Relaxed structures from a DFT study of tBuNH2 adsorbed on Ir(111), with a quarter layer of O in fcc hollows (2×2)

They can include metastable forms and reference structures, such as a clean host or a free molecule. Learned potentials proposed many of the starting structures, and made any amorphous part.

A slab (C4H11Ir64NO4), relaxed in r2SCAN+rVV10 with the first 32 atoms held:
84
Lattice="10.8437 0 0 -5.4218 9.3909 0 0 0 29" pbc="T T F"
Ir 0 1.565 5
Ir 2.711 1.565 5
Ir 5.422 1.565 5
Ir 8.133 1.565 5
Ir -1.355 3.913 5
Ir 1.355 3.913 5
Ir 4.066 3.913 5
Ir 6.777 3.913 5
Ir -2.711 6.261 5
Ir 0 6.261 5
Ir 2.711 6.261 5
Ir 5.422 6.261 5
Ir -4.066 8.608 5
Ir -1.355 8.608 5
Ir 1.355 8.608 5
Ir 4.066 8.608 5
Ir 1.355 0.783 7.213
Ir 4.066 0.783 7.213
Ir 6.777 0.783 7.213
Ir 9.488 0.783 7.213
Ir 0 3.13 7.213
Ir 2.711 3.13 7.213
Ir 5.422 3.13 7.213
Ir 8.133 3.13 7.213
Ir -1.355 5.478 7.213
Ir 1.355 5.478 7.213
Ir 4.066 5.478 7.213
Ir 6.777 5.478 7.213
Ir -2.711 7.826 7.213
Ir 0 7.826 7.213
Ir 2.711 7.826 7.213
Ir 5.422 7.826 7.213
Ir -1.353 2.348 9.381
Ir 1.363 2.346 9.402
Ir 4.073 2.35 9.384
Ir 6.779 2.341 9.399
Ir -2.704 4.69 9.379
Ir 0 4.689 9.375
Ir 2.72 4.694 9.379
Ir 5.423 4.692 9.382
Ir -4.065 7.044 9.382
Ir -1.349 7.043 9.397
Ir 4.064 7.043 9.4
Ir 1.358 7.051 9.402
Ir -5.419 9.386 9.379
Ir -2.712 9.387 9.376
Ir 0.011 9.384 9.397
Ir 2.699 9.381 9.412
Ir 0.074 1.606 11.629
Ir 2.664 1.595 11.632
Ir 5.473 1.609 11.626
Ir 8.078 1.606 11.616
Ir -1.352 3.909 11.56
Ir 1.359 3.858 11.632
Ir 4.068 3.912 11.559
Ir 6.778 3.854 11.632
Ir -2.666 6.285 11.629
Ir -0.067 6.272 11.6
Ir 2.769 6.28 11.624
Ir 5.369 6.29 11.635
Ir -1.384 8.541 11.603
Ir 4.076 8.543 11.619
Ir -4.068 8.609 11.557
Ir 1.356 8.606 11.691
O 9.514 0.801 12.821
O 4.078 0.771 12.858
O 1.35 5.491 12.863
O 6.777 5.476 12.85
N 0.993 8.402 13.834
H 0.882 7.389 13.91
H 0.05 8.785 13.906
H 7.867 1.355 14.343
H 3.743 8.537 14.365
H 6.227 1.412 15.009
H 2.99 7.088 15.05
C 7.219 0.966 15.126
C 3.081 8.173 15.149
C 1.718 8.84 15.088
H 7.624 1.284 16.089
H 3.546 8.39 16.113
H 0.75 7.251 16.221
C 0.845 8.339 16.244
H -0.154 8.779 16.203
H 1.299 8.618 17.196

A slab (C4H11Ir64NO4), relaxed in r2SCAN+rVV10 with the first 32 atoms held:
84
Lattice="10.8437 0 0 -5.4218 9.3909 0 0 0 29" pbc="T T F"
Ir 0 1.565 5
Ir 2.711 1.565 5
Ir 5.422 1.565 5
Ir 8.133 1.565 5
Ir -1.355 3.913 5
Ir 1.355 3.913 5
Ir 4.066 3.913 5
Ir 6.777 3.913 5
Ir -2.711 6.261 5
Ir 0 6.261 5
Ir 2.711 6.261 5
Ir 5.422 6.261 5
Ir -4.066 8.608 5
Ir -1.355 8.608 5
Ir 1.355 8.608 5
Ir 4.066 8.608 5
Ir 1.355 0.783 7.213
Ir 4.066 0.783 7.213
Ir 6.777 0.783 7.213
Ir 9.488 0.783 7.213
Ir 0 3.13 7.213
Ir 2.711 3.13 7.213
Ir 5.422 3.13 7.213
Ir 8.133 3.13 7.213
Ir -1.355 5.478 7.213
Ir 1.355 5.478 7.213
Ir 4.066 5.478 7.213
Ir 6.777 5.478 7.213
Ir -2.711 7.826 7.213
Ir 0 7.826 7.213
Ir 2.711 7.826 7.213
Ir 5.422 7.826 7.213
Ir 1.357 2.347 9.403
Ir 4.073 2.346 9.383
Ir 6.784 2.34 9.399
Ir -1.353 2.351 9.382
Ir -2.704 4.691 9.38
Ir -0.002 4.692 9.382
Ir 2.719 4.69 9.372
Ir 5.424 4.69 9.382
Ir -4.061 7.044 9.382
Ir -1.346 7.041 9.398
Ir 4.066 7.043 9.399
Ir 1.359 7.051 9.403
Ir -5.413 9.387 9.372
Ir -2.706 9.386 9.383
Ir 0.017 9.381 9.405
Ir 2.706 9.384 9.403
Ir 0.046 1.592 11.632
Ir 2.634 1.61 11.633
Ir 5.48 1.609 11.62
Ir 8.083 1.606 11.623
Ir -1.353 3.911 11.563
Ir 1.355 3.86 11.632
Ir 4.068 3.909 11.557
Ir 6.78 3.855 11.632
Ir -2.659 6.288 11.631
Ir -0.06 6.283 11.623
Ir 2.778 6.267 11.601
Ir 5.376 6.287 11.632
Ir -1.365 8.536 11.62
Ir 4.094 8.547 11.601
Ir -4.062 8.609 11.557
Ir 1.36 8.606 11.691
O 4.041 0.797 12.814
O 9.476 0.773 12.863
O 1.358 5.493 12.863
O 6.779 5.477 12.85
N 1.715 8.405 13.837
H 1.857 7.397 13.909
H 2.646 8.818 13.914
H -1.044 8.493 14.346
H 5.647 1.328 14.363
H -0.273 7.042 15.006
C 6.289 0.937 15.149
H 7.276 1.4 15.054
C -0.382 8.123 15.127
C 0.971 8.813 15.089
H 5.866 1.233 16.111
H -0.858 8.312 16.091
H 1.954 7.222 16.209
C 1.84 8.309 16.247
H 2.832 8.765 16.223
H 1.372 8.566 17.198

A slab (C4H11Ir64NO4), relaxed in rev-vdW-DF2 with the first 32 atoms held:
84
Lattice="10.9141 0 0 -5.4571 9.4519 0 0 0 29.1885" pbc="T T F"
Ir 0 1.575 5.033
Ir 2.729 1.575 5.033
Ir 5.457 1.575 5.033
Ir 8.186 1.575 5.033
Ir -1.364 3.938 5.033
Ir 1.364 3.938 5.033
Ir 4.092 3.938 5.033
Ir 6.821 3.938 5.033
Ir -2.729 6.302 5.033
Ir 0 6.302 5.033
Ir 2.729 6.302 5.033
Ir 5.457 6.302 5.033
Ir -4.092 8.664 5.033
Ir -1.364 8.664 5.033
Ir 1.364 8.664 5.033
Ir 4.092 8.664 5.033
Ir 1.364 0.788 7.26
Ir 4.092 0.788 7.26
Ir 6.821 0.788 7.26
Ir 9.55 0.788 7.26
Ir 0 3.15 7.26
Ir 2.729 3.15 7.26
Ir 5.457 3.15 7.26
Ir 8.186 3.15 7.26
Ir -1.364 5.514 7.26
Ir 1.364 5.514 7.26
Ir 4.092 5.514 7.26
Ir 6.821 5.514 7.26
Ir -2.729 7.877 7.26
Ir 0 7.877 7.26
Ir 2.729 7.877 7.26
Ir 5.457 7.877 7.26
Ir -1.363 2.362 9.442
Ir 4.099 2.364 9.446
Ir -2.724 4.721 9.441
Ir 0 4.72 9.437
Ir 2.735 4.725 9.441
Ir 5.458 4.724 9.444
Ir -4.092 7.089 9.444
Ir -5.456 9.448 9.44
Ir -2.729 9.449 9.438
Ir 1.371 2.362 9.471
Ir 6.823 2.357 9.466
Ir -1.359 7.088 9.464
Ir 1.366 7.098 9.464
Ir 4.09 7.088 9.467
Ir 0.01 9.445 9.459
Ir 2.715 9.442 9.474
Ir -1.362 3.935 11.635
Ir 4.093 3.938 11.634
Ir -4.094 8.665 11.632
Ir 0.066 1.612 11.702
Ir 2.686 1.602 11.705
Ir 5.502 1.617 11.697
Ir 8.139 1.613 11.688
Ir 1.366 3.889 11.705
Ir 6.822 3.885 11.704
Ir -2.688 6.323 11.701
Ir -0.062 6.308 11.671
Ir 2.782 6.318 11.695
Ir 5.409 6.328 11.708
Ir -1.394 8.604 11.674
Ir 4.103 8.606 11.69
Ir 1.366 8.663 11.767
O 9.577 0.804 12.92
O 6.821 5.512 12.943
O 4.106 0.776 12.953
O 1.36 5.528 12.956
N 0.99 8.455 13.927
H 0.862 7.435 13.995
H 0.043 8.858 13.991
H 7.922 1.339 14.459
H 3.745 8.547 14.458
H 6.278 1.409 15.146
C 7.271 0.945 15.249
H 2.976 7.1 15.161
C 1.716 8.876 15.192
C 3.078 8.193 15.253
H 7.691 1.248 16.219
H 3.554 8.412 16.22
H 0.717 7.277 16.308
C 0.83 8.372 16.344
H -0.17 8.83 16.306
H 1.288 8.634 17.308

A slab (C4H11Ir64NO4), relaxed in vdW-DF2 with the first 32 atoms held:
84
Lattice="11.2731 0 0 -5.6365 9.7628 0 0 0 30.1484" pbc="T T F"
Ir 0 1.627 5.198
Ir 2.818 1.627 5.198
Ir 5.637 1.627 5.198
Ir 8.455 1.627 5.198
Ir -1.409 4.068 5.198
Ir 1.409 4.068 5.198
Ir 4.227 4.068 5.198
Ir 7.045 4.068 5.198
Ir -2.818 6.509 5.198
Ir 0 6.509 5.198
Ir 2.818 6.509 5.198
Ir 5.637 6.509 5.198
Ir -4.227 8.949 5.198
Ir -1.409 8.949 5.198
Ir 1.409 8.949 5.198
Ir 4.227 8.949 5.198
Ir 1.409 0.814 7.499
Ir 4.227 0.814 7.499
Ir 7.045 0.814 7.499
Ir 9.864 0.814 7.499
Ir 0 3.254 7.499
Ir 2.818 3.254 7.499
Ir 5.637 3.254 7.499
Ir 8.455 3.254 7.499
Ir -1.409 5.695 7.499
Ir 1.409 5.695 7.499
Ir 4.227 5.695 7.499
Ir 7.045 5.695 7.499
Ir -2.818 8.136 7.499
Ir 0 8.136 7.499
Ir 2.818 8.136 7.499
Ir 5.637 8.136 7.499
Ir -1.409 2.439 9.744
Ir 4.231 2.441 9.746
Ir -2.811 4.876 9.738
Ir 0 4.878 9.738
Ir 2.826 4.879 9.739
Ir 5.637 4.88 9.742
Ir -4.228 7.323 9.742
Ir -5.634 9.758 9.74
Ir -2.818 9.761 9.74
Ir 1.412 2.441 9.773
Ir 7.043 2.436 9.764
Ir -1.406 7.324 9.76
Ir 1.409 7.33 9.77
Ir 4.221 7.323 9.764
Ir 0.012 9.755 9.762
Ir 2.803 9.753 9.782
Ir -1.402 4.063 12.005
Ir 4.231 4.067 12.004
Ir -4.226 8.952 12.002
Ir 0.114 1.692 12.112
Ir 2.732 1.686 12.117
Ir 5.722 1.697 12.102
Ir 8.356 1.701 12.086
Ir 1.417 3.973 12.117
Ir 7.046 3.978 12.11
Ir -2.745 6.549 12.106
Ir -0.113 6.542 12.075
Ir 2.918 6.544 12.098
Ir 5.55 6.556 12.112
Ir -1.44 8.837 12.08
Ir 4.243 8.833 12.089
Ir 1.419 8.95 12.149
O 9.88 0.826 13.217
O 4.241 0.799 13.265
O 1.4 5.715 13.27
O 7.043 5.695 13.278
N 1.057 8.739 14.427
H 0.942 7.725 14.491
H 0.113 9.128 14.489
H 8.171 1.332 14.95
H 3.832 8.888 14.955
H 6.537 1.408 15.633
H 3.102 7.427 15.643
C 7.526 0.951 15.74
C 3.184 8.513 15.745
C 1.798 9.179 15.704
H 7.942 1.266 16.7
H 3.66 8.728 16.704
H 0.831 7.584 16.864
C 0.932 8.672 16.887
H -0.067 9.115 16.861
H 1.401 8.949 17.834
